Relaxed structures: Fd-3m LaPt2(100) on Fm-3m HfN(100)

4 cells of LaPt2(100) on 13 of HfN(100), with [01-1] along [015]; the film is strained by +4.3% and +4.3% in the plane and −5.5% along its normal. The learned potential PET-MAD placed the film on the substrate, for up to three pairs of terminations. DFT then relaxed up to 6 Å on each side of the interface, with the rest of the substrate held and the rest of the film rigid, and the same atoms of each slab alone.

The interface (78 Hf, 24 La, 78 N and 48 Pt atoms), relaxed in r2SCAN+rVV10:
228
Lattice="-9.5759 -6.3839 0 6.3839 -9.5759 0 0 0 38.4" pbc="T T F"
N -3.185 -12.768 7.273
N 0.007 -12.768 7.273
N -6.377 -9.576 7.273
N -3.185 -9.576 7.273
N 0.007 -9.576 7.273
N 3.199 -9.576 7.273
N -9.569 -6.384 7.273
N -6.377 -6.384 7.273
N -3.185 -6.384 7.273
N 0.007 -6.384 7.273
N 3.199 -6.384 7.273
N -3.185 -3.192 7.273
N 0.007 -3.192 7.273
Hf -1.591 -14.364 7.474
Hf -4.783 -11.172 7.474
Hf -1.591 -11.172 7.474
Hf 1.601 -11.172 7.474
Hf -7.975 -7.98 7.474
Hf -4.783 -7.98 7.474
Hf -1.591 -7.98 7.474
Hf 1.601 -7.98 7.474
Hf 4.793 -7.98 7.474
Hf -4.783 -4.788 7.474
Hf -1.591 -4.788 7.474
Hf 1.601 -4.788 7.474
Hf -1.591 -1.596 7.474
N -1.592 -14.364 9.612
Hf -3.19 -12.769 9.634
Hf 0.002 -12.769 9.634
N -4.784 -11.172 9.612
N -1.592 -11.172 9.612
N 1.6 -11.172 9.612
Hf -6.382 -9.577 9.634
Hf -3.19 -9.577 9.634
Hf 0.002 -9.577 9.634
Hf 3.194 -9.577 9.634
N -7.976 -7.98 9.612
N -4.784 -7.981 9.612
N -1.592 -7.981 9.612
N 1.6 -7.98 9.612
N 4.792 -7.981 9.612
Hf -9.574 -6.385 9.634
Hf -6.382 -6.385 9.634
Hf -3.19 -6.385 9.634
Hf 0.002 -6.385 9.634
Hf 3.194 -6.385 9.634
N -4.784 -4.788 9.612
N -1.592 -4.788 9.612
N 1.6 -4.788 9.612
Hf -3.19 -3.193 9.634
Hf 0.002 -3.193 9.634
N -1.592 -1.597 9.612
Hf -1.596 -14.364 11.885
N -3.192 -12.768 11.885
N 0 -12.768 11.885
Hf -4.788 -11.172 11.885
Hf -1.596 -11.172 11.885
Hf 1.596 -11.172 11.885
N -6.384 -9.576 11.885
N -3.192 -9.576 11.885
N 0 -9.576 11.885
N 3.192 -9.576 11.885
Hf -7.98 -7.98 11.885
Hf -4.788 -7.98 11.885
Hf -1.596 -7.98 11.885
Hf 1.596 -7.98 11.885
Hf 4.788 -7.98 11.885
N -6.384 -6.384 11.885
N -3.192 -6.384 11.885
N 0 -6.384 11.885
N 3.192 -6.384 11.885
Hf -4.788 -4.788 11.885
Hf -1.596 -4.788 11.885
Hf 1.596 -4.788 11.885
N -3.192 -3.192 11.885
N 0 -3.192 11.885
Hf -1.596 -1.596 11.885
N 0 0 11.885
N -1.598 -14.363 14.101
N -4.782 -11.165 14.096
N -1.594 -11.17 14.105
N 1.596 -11.171 14.086
N -7.983 -7.972 14.092
N -4.783 -7.981 14.088
N -1.594 -7.98 14.096
N 1.598 -7.974 14.083
N 4.79 -7.978 14.106
Hf 0.007 -6.385 14.147
N -4.788 -4.783 14.083
N -1.595 -4.784 14.073
N 1.597 -4.784 14.075
N -1.595 -1.587 14.102
Hf -3.188 -15.95 14.154
Hf -3.189 -12.765 14.191
Hf 0 -12.773 14.163
Hf -6.378 -9.572 14.167
Hf -3.191 -9.579 14.157
Hf -0.003 -9.579 14.17
Hf 3.197 -9.569 14.166
Hf -6.389 -6.381 14.175
Hf -3.188 -6.386 14.167
Hf 3.195 -6.371 14.162
Hf -3.198 -3.183 14.15
Hf -0.002 -3.181 14.165
Hf -1.579 -7.985 16.338
Hf 1.611 -7.95 16.35
Hf -1.599 -4.783 16.332
Hf 1.602 -4.776 16.339
Hf -1.607 -1.569 16.346
Hf -1.585 -14.367 16.383
Hf -4.79 -11.161 16.373
Hf -1.582 -11.181 16.399
Hf 1.593 -11.186 16.354
Hf -7.972 -7.96 16.372
Hf -4.795 -7.981 16.366
Hf 4.784 -7.955 16.399
Hf -4.784 -4.79 16.361
N -0.008 -3.17 16.446
N -3.185 -12.762 16.527
N 0.009 -12.769 16.505
N -6.382 -9.563 16.503
N -3.177 -9.573 16.484
N 0.008 -9.573 16.482
N 3.193 -9.559 16.487
N 6.375 -9.565 16.487
N -6.38 -6.381 16.524
N -3.181 -6.39 16.451
N 0.002 -6.372 16.483
N 3.193 -6.366 16.502
N -3.189 -3.19 16.494
N -1.635 -14.377 18.545
N -4.733 -11.152 18.546
N 1.6 -11.123 18.546
N -1.565 -7.978 18.523
N 1.609 -7.998 18.543
N -4.707 -4.852 18.529
N 1.527 -4.716 18.492
N -1.612 -1.582 18.526
Hf 0.039 -9.533 18.649
N -4.802 -7.955 18.617
Hf -3.143 -6.407 18.581
N -1.592 -4.777 18.588
Hf -0.04 -3.188 18.565
Hf -3.177 -12.771 18.677
N -1.55 -11.18 18.746
Hf -6.373 -9.569 18.738
Hf 3.16 -9.575 18.664
N -7.971 -7.998 18.66
N 4.747 -7.93 18.727
Hf 0.071 -12.8 18.801
Hf -3.166 -9.569 18.788
Hf 6.352 -9.585 18.841
Hf -6.393 -6.36 18.757
Hf 0.015 -6.341 18.775
Hf 3.141 -6.299 18.784
Hf -3.187 -3.216 18.791
Pt -1.198 -7.775 20.795
Pt -1.922 -1.582 20.75
Pt 1.823 -12.548 21.146
Pt -6.005 -11.014 21.083
Pt 1.428 -6.323 21.128
Pt -6.759 -4.636 21.09
Pt -3.527 -9.289 21.336
Pt -9.184 -6.293 21.384
La -1.123 -11.058 21.691
La 4.249 -7.883 21.731
La 1.063 -2.952 21.826
La -4.034 -6.02 21.86
Pt 0.707 -8.342 22.747
Pt 2.548 -10.511 22.75
Pt -0.797 -5.888 22.787
Pt -2.304 -3.386 22.787
Pt -2.343 -13.711 22.879
Pt -4.031 -11.448 22.883
Pt -5.601 -9.013 22.918
Pt -7.042 -6.638 22.889
La 0.701 -13.35 23.768
La -2.254 -8.494 23.771
La 2.44 -5.469 23.757
La -0.953 -0.803 23.779
Pt 0.495 -10.261 24.63
Pt 2.775 -8.541 24.628
Pt -0.323 -3.874 24.625
Pt -4.354 -13.425 24.694
Pt -1.968 -11.742 24.702
Pt -7.58 -8.594 24.701
Pt -5.082 -7.008 24.692
Pt -2.748 -5.361 24.664
La -8.058 -5.508 25.541
La -4.768 -10.206 25.552
La 0.043 -7.027 25.555
La -3.287 -2.309 25.569
Pt 0.075 -12.173 26.547
Pt -1.523 -9.783 26.542
Pt 4.863 -8.981 26.547
Pt -3.117 -7.385 26.547
Pt 3.265 -6.591 26.542
Pt -4.715 -4.995 26.542
Pt 1.671 -4.193 26.547
Pt 0.073 -1.803 26.542
La -3.095 -12.565 27.374
La 1.693 -9.373 27.374
La -6.287 -7.777 27.374
La -1.499 -4.585 27.374
Pt -3.657 -9.469 28.247
Pt 1.131 -6.277 28.247
Pt -6.849 -4.681 28.247
Pt -2.061 -1.488 28.247
Pt -6.115 -11.123 28.614
Pt -1.327 -7.931 28.614
Pt -9.307 -6.335 28.614
Pt -4.519 -3.143 28.614
La -0.696 -10.936 29.291
La 4.092 -7.744 29.291
La -3.888 -6.148 29.291
La 0.9 -2.956 29.291
Pt -2.416 -13.689 30.149
Pt 2.372 -10.497 30.149
Pt -5.608 -8.901 30.149
Pt -0.82 -5.709 30.149
Pt -3.852 -11.477 30.15
Pt 0.936 -8.286 30.15
Pt -7.044 -6.689 30.15
Pt -2.256 -3.498 30.15
La -3.059 -9.053 31.117
La 1.729 -5.861 31.117
La -6.251 -4.265 31.117
La -1.464 -1.073 31.117

The strained slab of Fd-3m LaPt2(100) alone (24 La and 48 Pt atoms), relaxed in r2SCAN+rVV10:
72
Lattice="-9.5759 -6.3839 0 6.3839 -9.5759 0 0 0 23.04" pbc="T T F"
Pt -6.067 -11.05 6.606
Pt -3.477 -9.318 6.564
Pt -1.263 -7.863 6.601
Pt -9.247 -6.268 6.603
Pt 1.311 -6.145 6.56
Pt -6.667 -4.547 6.561
Pt -4.47 -3.066 6.604
Pt -1.883 -1.341 6.562
La -0.753 -10.959 7.02
La 3.988 -7.797 7.02
La -3.995 -6.205 7.02
La 0.823 -2.991 7.021
Pt -2.353 -13.77 8.232
Pt -3.951 -11.372 8.226
Pt 2.432 -10.575 8.23
Pt -5.549 -8.98 8.229
Pt 0.841 -8.187 8.225
Pt -7.14 -6.591 8.225
Pt -0.759 -5.79 8.231
Pt -2.356 -3.394 8.225
La -2.393 -8.598 9.106
La 2.392 -5.406 9.106
La -5.588 -3.811 9.105
La -0.798 -0.617 9.106
Pt -4.325 -13.349 10.031
Pt -1.929 -11.751 10.008
Pt 0.464 -10.157 10.035
Pt -7.514 -8.56 10.037
Pt 2.86 -8.559 10.012
Pt -5.118 -6.962 10.009
Pt -2.727 -5.367 10.034
Pt -0.331 -3.769 10.007
La -4.81 -10.219 10.928
La -0.023 -7.026 10.93
La -8.003 -5.43 10.929
La -3.215 -2.24 10.928
Pt 0.087 -12.133 11.905
Pt -1.511 -9.743 11.9
Pt 4.875 -8.941 11.905
Pt -3.105 -7.345 11.905
Pt 3.277 -6.551 11.9
Pt -4.703 -4.955 11.9
Pt 1.683 -4.153 11.905
Pt 0.085 -1.763 11.9
La -3.083 -12.525 12.732
La 1.705 -9.333 12.732
La -6.275 -7.737 12.732
La -1.487 -4.545 12.732
Pt -3.645 -9.429 13.605
Pt 1.143 -6.237 13.605
Pt -6.837 -4.641 13.605
Pt -2.049 -1.449 13.605
Pt -6.103 -11.083 13.972
Pt -1.315 -7.891 13.972
Pt -9.295 -6.295 13.972
Pt -4.507 -3.103 13.972
La -0.684 -10.896 14.649
La 4.104 -7.704 14.649
La -3.876 -6.108 14.649
La 0.912 -2.916 14.649
Pt -2.404 -13.649 15.507
Pt -3.84 -11.438 15.508
Pt 2.384 -10.457 15.507
Pt -5.596 -8.861 15.507
Pt 0.948 -8.246 15.508
Pt -7.033 -6.65 15.508
Pt -0.808 -5.669 15.507
Pt -2.245 -3.458 15.508
La -3.048 -9.013 16.476
La 1.74 -5.821 16.476
La -6.239 -4.225 16.476
La -1.452 -1.033 16.476

The interface (78 Hf, 24 La, 78 N and 48 Pt atoms), relaxed in r2SCAN+rVV10:
228
Lattice="-9.5759 -6.3839 0 6.3839 -9.5759 0 0 0 38.4" pbc="T T F"
N -3.185 -12.768 7.247
N 0.007 -12.768 7.247
N -6.377 -9.576 7.247
N -3.185 -9.576 7.247
N 0.007 -9.576 7.247
N 3.199 -9.576 7.247
N -9.569 -6.384 7.247
N -6.377 -6.384 7.247
N -3.185 -6.384 7.247
N 0.007 -6.384 7.247
N 3.199 -6.384 7.247
N -3.185 -3.192 7.247
N 0.007 -3.192 7.247
Hf -1.591 -14.364 7.448
Hf -4.783 -11.172 7.448
Hf -1.591 -11.172 7.448
Hf 1.601 -11.172 7.448
Hf -7.975 -7.98 7.448
Hf -4.783 -7.98 7.448
Hf -1.591 -7.98 7.448
Hf 1.601 -7.98 7.448
Hf 4.793 -7.98 7.448
Hf -4.783 -4.788 7.448
Hf -1.591 -4.788 7.448
Hf 1.601 -4.788 7.448
Hf -1.591 -1.596 7.448
N -1.592 -14.364 9.586
Hf -3.19 -12.769 9.608
Hf 0.002 -12.769 9.608
N -4.784 -11.172 9.586
N -1.592 -11.172 9.586
N 1.6 -11.172 9.586
Hf -6.382 -9.577 9.608
Hf -3.19 -9.577 9.608
Hf 0.002 -9.577 9.608
Hf 3.194 -9.577 9.608
N -7.976 -7.98 9.586
N -4.784 -7.981 9.586
N -1.592 -7.981 9.586
N 1.6 -7.98 9.586
N 4.792 -7.981 9.586
Hf -9.574 -6.385 9.608
Hf -6.382 -6.385 9.608
Hf -3.19 -6.385 9.608
Hf 0.002 -6.385 9.608
Hf 3.194 -6.385 9.608
N -4.784 -4.788 9.586
N -1.592 -4.788 9.586
N 1.6 -4.788 9.586
Hf -3.19 -3.193 9.608
Hf 0.002 -3.193 9.608
N -1.592 -1.597 9.586
Hf -1.596 -14.364 11.859
N -3.192 -12.768 11.859
N 0 -12.768 11.859
Hf -4.788 -11.172 11.859
Hf -1.596 -11.172 11.859
Hf 1.596 -11.172 11.859
N -6.384 -9.576 11.859
N -3.192 -9.576 11.859
N 0 -9.576 11.859
N 3.192 -9.576 11.859
Hf -7.98 -7.98 11.859
Hf -4.788 -7.98 11.859
Hf -1.596 -7.98 11.859
Hf 1.596 -7.98 11.859
Hf 4.788 -7.98 11.859
N -6.384 -6.384 11.859
N -3.192 -6.384 11.859
N 0 -6.384 11.859
N 3.192 -6.384 11.859
Hf -4.788 -4.788 11.859
Hf -1.596 -4.788 11.859
Hf 1.596 -4.788 11.859
N -3.192 -3.192 11.859
N 0 -3.192 11.859
Hf -1.596 -1.596 11.859
N 0 0 11.859
N -1.592 -11.168 14.049
N -1.596 -14.37 14.057
Hf -3.195 -12.769 14.15
Hf -0.005 -12.76 14.132
N -4.786 -11.173 14.066
N 1.598 -11.168 14.078
Hf -6.38 -9.584 14.137
Hf -3.18 -9.586 14.124
Hf 0.004 -9.568 14.148
N -7.979 -7.979 14.071
N -4.787 -7.977 14.069
N -1.594 -7.978 14.053
N 1.605 -7.979 14.084
N 4.787 -7.98 14.093
Hf -6.398 -6.382 14.098
Hf -3.188 -6.378 14.118
Hf 3.203 -6.389 14.15
N -4.791 -4.786 14.058
N -1.596 -4.781 14.061
N 1.601 -4.79 14.061
Hf -3.193 -3.181 14.12
Hf -0.004 -3.192 14.145
N -1.602 -1.597 14.077
Hf -0.003 -0.005 14.146
Hf 3.19 -9.567 14.173
Hf 0.017 -6.378 14.156
Hf -1.611 -14.385 16.326
Hf -4.757 -11.198 16.34
Hf -1.594 -11.163 16.323
Hf -4.79 -7.974 16.305
Hf -1.57 -7.972 16.312
Hf -4.815 -4.77 16.306
Hf -1.606 -4.763 16.328
Hf 1.623 -4.805 16.336
Hf 1.599 -11.156 16.369
N -6.362 -9.58 16.436
Hf -7.978 -7.99 16.355
Hf 1.627 -7.962 16.383
Hf 4.785 -7.985 16.408
N -6.39 -6.395 16.428
N -3.196 -6.372 16.384
N -3.212 -3.187 16.444
Hf -1.614 -1.591 16.362
N -3.181 -12.781 16.479
N -0.008 -12.763 16.451
N -3.175 -9.562 16.475
N 0.013 -9.561 16.465
N 3.186 -9.565 16.523
N 0.012 -6.363 16.471
N 3.22 -6.387 16.499
N 0.001 -3.198 16.474
N -0.003 -0.016 16.496
N -1.589 -14.401 18.449
N -4.794 -7.955 18.435
N -4.795 -4.793 18.44
N -1.589 -11.151 18.489
N -1.602 -7.889 18.487
Hf -3.224 -6.361 18.513
N 1.663 -4.764 18.521
N -1.673 -1.604 18.48
N -4.708 -11.156 18.572
Hf -6.312 -9.608 18.574
N -7.924 -8.057 18.573
N -1.656 -4.797 18.611
Hf -0.052 -12.813 18.654
Hf -3.149 -12.732 18.724
N 1.55 -11.177 18.665
Hf -3.11 -9.549 18.745
Hf -0.032 -9.546 18.7
N 1.605 -7.942 18.69
Hf 0.022 -6.357 18.657
Hf -0.037 -3.255 18.695
Hf 3.178 -9.59 18.809
N 4.828 -7.989 18.751
Hf -9.506 -6.455 18.752
Hf -3.226 -3.194 18.842
Hf -6.408 -6.377 18.888
Hf 3.216 -6.33 18.921
Pt -4.61 -7.983 20.519
Pt -1.013 -1.745 20.823
Pt -5.54 -4.787 20.974
Pt -1.784 -13.057 21.142
Pt -1.27 -9.043 21.086
Pt -8.031 -6.104 21.244
Pt 0.629 -5.145 21.238
La -7.86 -8.797 21.503
Pt 3.367 -5.639 21.51
Pt -3.365 -3.197 21.505
La -2.078 -5.672 21.564
Pt 3.111 -10.037 21.726
La 5.112 -8.066 21.703
La 0.507 -11.376 21.752
La 1.264 -7.844 21.981
Pt -5.417 -9.444 22.587
La -3.098 -11.067 22.724
Pt -3.183 -7.968 22.755
La -5.687 -6.217 23.343
La -1.169 -2.725 23.563
Pt -0.952 -8.132 24.233
Pt -9.042 -6.511 24.247
Pt -5.876 -11.423 24.294
Pt -4.32 -3.325 24.302
Pt -4.137 -13.806 24.426
Pt 0.47 -10.621 24.393
Pt -7.456 -9.076 24.393
Pt -2.514 -5.814 24.41
La 3.393 -9.73 24.919
La 0.724 -5.586 24.896
La -1.111 -13.288 25.076
La -4.201 -8.733 25.296
Pt -3.869 -11.722 26.123
Pt -1.475 -10.127 26.119
Pt 0.919 -8.53 26.123
Pt -7.061 -6.934 26.123
Pt 3.313 -6.935 26.119
Pt -4.667 -5.339 26.119
Pt -2.273 -3.742 26.123
Pt 0.121 -2.147 26.119
La -3.541 -14.807 27.07
La 1.247 -11.615 27.07
La -6.733 -10.019 27.07
La -1.945 -6.827 27.07
Pt -1.866 -12.139 27.999
Pt -3.44 -9.774 28
Pt 2.922 -8.947 27.999
Pt -5.058 -7.351 27.999
Pt 1.348 -6.582 28
Pt -6.632 -4.986 28
Pt -0.27 -4.159 27.999
Pt -1.844 -1.794 28
La -5.188 -12.345 28.836
La -0.4 -9.153 28.836
La -8.38 -7.557 28.836
La -3.592 -4.365 28.836
Pt -2.264 -14.225 29.777
Pt 0.212 -12.572 29.78
Pt 2.524 -11.033 29.777
Pt -5.455 -9.437 29.777
Pt 5 -9.38 29.78
Pt -2.98 -7.784 29.78
Pt -0.668 -6.245 29.777
Pt 1.808 -4.592 29.78
La -2.623 -11.009 30.815
La 2.165 -7.817 30.815
La -5.815 -6.221 30.815
La -1.027 -3.029 30.815
Pt -4.458 -13.436 31.175
Pt 0.33 -10.244 31.175
Pt -7.65 -8.648 31.175
Pt -2.862 -5.456 31.175

The strained slab of Fd-3m LaPt2(100) alone (24 La and 48 Pt atoms), relaxed in r2SCAN+rVV10:
72
Lattice="-9.5759 -6.3839 0 6.3839 -9.5759 0 0 0 24" pbc="T T F"
Pt -4.968 -7.371 6.796
La -2.291 -5.879 6.917
Pt -6.88 -5.609 6.872
La 1.949 -3.029 7.022
Pt -1.566 -2.208 7.025
La 0.205 -12.474 7.495
La 4.599 -8.826 7.492
Pt -8.931 -7.217 7.805
La -3.88 -11.585 8.05
Pt 0.497 -5.339 8.016
Pt -3.477 -3.829 8.033
La 0.729 -8.422 8.184
Pt 2.645 -10.725 8.444
Pt 2.933 -6.564 8.433
Pt -2.29 -14.097 8.457
Pt -2.905 -8.058 8.527
Pt -5.364 -9.196 8.641
Pt -1.565 -10.418 8.812
La -5.687 -6.158 9.326
La -0.986 -2.973 9.535
Pt -4.427 -13.665 10.18
Pt -2.644 -5.768 10.222
Pt -7.488 -8.935 10.295
Pt -5.866 -11.156 10.45
Pt 0.63 -10.493 10.374
Pt -1.021 -8.006 10.418
Pt -4.501 -3.324 10.425
Pt -9.171 -6.357 10.479
La 0.819 -5.647 10.921
La -1.323 -12.961 10.961
La 3.553 -9.741 11.046
La -4.019 -8.757 11.174
Pt -1.44 -10.097 12.148
Pt 3.347 -6.905 12.148
Pt -4.633 -5.309 12.148
Pt 0.156 -2.117 12.148
Pt -3.834 -11.692 12.152
Pt 0.954 -8.5 12.152
Pt -7.026 -6.904 12.152
Pt -2.238 -3.712 12.152
La -3.507 -14.777 13.099
La 1.281 -11.585 13.099
La -6.699 -9.989 13.099
La -1.911 -6.797 13.099
Pt -1.831 -12.109 14.029
Pt -3.406 -9.744 14.029
Pt 2.957 -8.917 14.029
Pt -5.023 -7.321 14.029
Pt 1.382 -6.552 14.029
Pt -6.598 -4.956 14.029
Pt -0.235 -4.129 14.029
Pt -1.81 -1.764 14.029
La -5.154 -12.315 14.866
La -0.366 -9.123 14.866
La -8.346 -7.527 14.866
La -3.558 -4.335 14.866
Pt -2.229 -14.195 15.807
Pt 0.247 -12.542 15.809
Pt 2.559 -11.003 15.807
Pt -5.421 -9.407 15.807
Pt 5.035 -9.35 15.809
Pt -2.945 -7.754 15.809
Pt -0.633 -6.215 15.807
Pt 1.843 -4.562 15.809
La -2.588 -10.979 16.845
La 2.2 -7.787 16.845
La -5.78 -6.191 16.845
La -0.992 -2.999 16.845
Pt -4.423 -13.406 17.204
Pt 0.365 -10.214 17.204
Pt -7.615 -8.618 17.204
Pt -2.827 -5.426 17.204

The interface (78 Hf, 24 La, 78 N and 48 Pt atoms), relaxed in r2SCAN+rVV10:
228
Lattice="-9.5759 -6.3839 0 6.3839 -9.5759 0 0 0 38.4" pbc="T T F"
N -3.185 -12.768 7.475
N 0.007 -12.768 7.475
N -6.377 -9.576 7.475
N -3.185 -9.576 7.475
N 0.007 -9.576 7.475
N 3.199 -9.576 7.475
N -9.569 -6.384 7.475
N -6.377 -6.384 7.475
N -3.185 -6.384 7.475
N 0.007 -6.384 7.475
N 3.199 -6.384 7.475
N -3.185 -3.192 7.475
N 0.007 -3.192 7.475
Hf -1.591 -14.364 7.676
Hf -4.783 -11.172 7.676
Hf -1.591 -11.172 7.676
Hf 1.601 -11.172 7.676
Hf -7.975 -7.98 7.676
Hf -4.783 -7.98 7.676
Hf -1.591 -7.98 7.676
Hf 1.601 -7.98 7.676
Hf 4.793 -7.98 7.676
Hf -4.783 -4.788 7.676
Hf -1.591 -4.788 7.676
Hf 1.601 -4.788 7.676
Hf -1.591 -1.596 7.676
N -1.592 -14.364 9.814
Hf -3.19 -12.769 9.836
Hf 0.002 -12.769 9.836
N -4.784 -11.172 9.814
N -1.592 -11.172 9.814
N 1.6 -11.172 9.814
Hf -6.382 -9.577 9.836
Hf -3.19 -9.577 9.836
Hf 0.002 -9.577 9.836
Hf 3.194 -9.577 9.836
N -7.976 -7.98 9.814
N -4.784 -7.981 9.814
N -1.592 -7.981 9.814
N 1.6 -7.98 9.814
N 4.792 -7.981 9.814
Hf -9.574 -6.385 9.836
Hf -6.382 -6.385 9.836
Hf -3.19 -6.385 9.836
Hf 0.002 -6.385 9.836
Hf 3.194 -6.385 9.836
N -4.784 -4.788 9.814
N -1.592 -4.788 9.814
N 1.6 -4.788 9.814
Hf -3.19 -3.193 9.836
Hf 0.002 -3.193 9.836
N -1.592 -1.597 9.814
Hf -1.596 -14.364 12.087
N -3.192 -12.768 12.087
N 0 -12.768 12.087
Hf -4.788 -11.172 12.087
Hf -1.596 -11.172 12.087
Hf 1.596 -11.172 12.087
N -6.384 -9.576 12.087
N -3.192 -9.576 12.087
N 0 -9.576 12.087
N 3.192 -9.576 12.087
Hf -7.98 -7.98 12.087
Hf -4.788 -7.98 12.087
Hf -1.596 -7.98 12.087
Hf 1.596 -7.98 12.087
Hf 4.788 -7.98 12.087
N -6.384 -6.384 12.087
N -3.192 -6.384 12.087
N 0 -6.384 12.087
N 3.192 -6.384 12.087
Hf -4.788 -4.788 12.087
Hf -1.596 -4.788 12.087
Hf 1.596 -4.788 12.087
N -3.192 -3.192 12.087
N 0 -3.192 12.087
Hf -1.596 -1.596 12.087
N 0 0 12.087
N -1.595 -14.375 14.313
N -4.792 -11.182 14.292
N -1.597 -11.185 14.291
N 1.596 -11.188 14.303
N -7.988 -7.996 14.293
N -4.785 -7.99 14.312
N -1.593 -7.997 14.321
N 1.596 -7.994 14.319
N 4.786 -7.992 14.298
N -4.793 -4.806 14.303
N -1.596 -4.805 14.291
N 1.594 -4.801 14.308
Hf -0.001 -3.21 14.312
N -1.593 -1.614 14.285
Hf -3.191 -12.77 14.365
Hf -0.006 -12.785 14.371
Hf -6.391 -9.586 14.382
Hf -3.196 -9.589 14.382
Hf -0.001 -9.597 14.372
Hf 3.195 -9.584 14.359
Hf -6.377 -6.4 14.368
Hf -3.199 -6.402 14.354
Hf -0.001 -6.395 14.384
Hf 3.194 -6.389 14.357
Hf -3.188 -3.219 14.364
Hf 0.002 -0.011 14.367
Hf -1.559 -1.663 16.545
Hf -1.589 -14.387 16.621
Hf -4.804 -11.196 16.574
Hf -1.589 -11.206 16.55
Hf 1.606 -11.216 16.592
N 3.204 -9.605 16.629
Hf -8.003 -8.003 16.561
Hf -4.799 -7.992 16.603
Hf -1.607 -7.992 16.63
Hf 1.605 -7.993 16.616
Hf 4.795 -7.971 16.559
Hf -4.794 -4.855 16.576
Hf -1.575 -4.841 16.562
Hf 1.552 -4.798 16.59
N -3.182 -3.244 16.626
N -0.001 -3.228 16.586
N -3.187 -12.782 16.708
N 0.009 -12.81 16.696
N -6.403 -9.596 16.662
N -3.2 -9.593 16.674
N 0.014 -9.596 16.679
N -6.402 -6.416 16.712
N -3.196 -6.422 16.701
N 0.009 -6.431 16.688
N 3.171 -6.389 16.685
N -0.006 -0.013 16.657
N -1.594 -11.198 18.694
N -8.041 -8.018 18.743
N 4.78 -7.912 18.673
N -1.57 -4.853 18.744
N 1.708 -11.262 18.8
N -4.827 -11.158 18.817
Hf -6.509 -9.591 18.802
Hf -3.156 -9.632 18.839
Hf 3.239 -9.63 18.8
N -4.797 -4.846 18.783
N 1.534 -4.793 18.846
Hf -3.101 -3.32 18.761
N -1.551 -1.714 18.752
Hf -0.035 -0.105 18.837
N -1.614 -14.404 18.924
Hf 0.02 -9.688 18.883
N -4.811 -8.05 18.858
N -1.608 -8.015 18.924
N 1.635 -8.024 18.855
Hf -0.019 -6.393 18.887
Hf 0.031 -12.798 18.963
Hf -3.22 -12.72 18.978
Hf 3.205 -6.374 19.028
Hf -6.363 -6.448 19.062
Hf -3.261 -6.409 19.134
Hf -0.025 -3.208 19.446
Pt 4.712 -8.675 20.957
Pt -0.426 -11.523 21.332
La 2.458 -11.573 21.479
La 1.687 -8.431 21.515
La -1.974 -14.54 21.577
La -4.891 -9.455 21.644
Pt 3.873 -6.235 21.695
Pt 1.336 -2.234 21.747
Pt -3.05 -11.729 21.802
La -1.59 -7.863 21.761
Pt -6.047 -6.784 21.804
Pt -3.353 -5.526 21.773
Pt -1.224 -3.781 21.795
La 1.447 -5.055 22.508
La -1.154 -0.907 22.973
La -5.914 -4.001 23.304
Pt -4.721 -11.339 23.948
Pt -1.402 -5.689 23.915
Pt -3.082 -3.483 23.948
Pt -3.068 -13.563 24.021
Pt 1.796 -10.416 23.988
Pt -6.359 -8.912 23.995
Pt 0.269 -8.082 23.988
Pt -7.848 -6.639 23.974
La -1.609 -10.7 24.465
La 3.415 -7.668 24.642
La -4.291 -6.664 24.555
La 0.193 -3.085 24.847
Pt 3.808 -10.97 25.736
Pt 6.083 -9.337 25.728
Pt -1.833 -7.792 25.728
Pt 0.597 -6.099 25.731
Pt 2.888 -4.602 25.728
Pt -1.043 -14.161 25.789
Pt 1.348 -12.492 25.827
Pt -4.265 -9.394 25.778
La -3.842 -12.531 26.678
La 0.946 -9.339 26.678
La -7.034 -7.743 26.678
La -2.246 -4.551 26.678
Pt -0.634 -12.157 27.624
Pt -2.262 -9.719 27.622
Pt 4.154 -8.965 27.624
Pt -3.826 -7.369 27.624
Pt 2.526 -6.527 27.622
Pt -5.454 -4.931 27.622
Pt 0.962 -4.177 27.624
Pt -0.666 -1.739 27.622
La -2.252 -14.925 28.507
La 2.536 -11.733 28.507
La -5.444 -10.137 28.507
La -0.656 -6.946 28.507
Pt -2.64 -11.732 29.389
Pt -0.25 -10.138 29.389
Pt 2.148 -8.54 29.389
Pt -5.832 -6.944 29.389
Pt 4.537 -6.946 29.389
Pt -3.442 -5.35 29.389
Pt -1.044 -3.752 29.389
Pt 1.345 -2.158 29.389
La 0.14 -13.321 30.672
La 4.928 -10.129 30.672
La -3.052 -8.533 30.672
La 1.736 -5.341 30.672
Pt -2.977 -13.833 31.062
Pt -4.719 -11.22 31.054
Pt 1.811 -10.641 31.062
Pt -6.169 -9.045 31.062
Pt 0.069 -8.028 31.054
Pt -7.911 -6.432 31.054
Pt -1.381 -5.853 31.062
Pt -3.123 -3.24 31.054
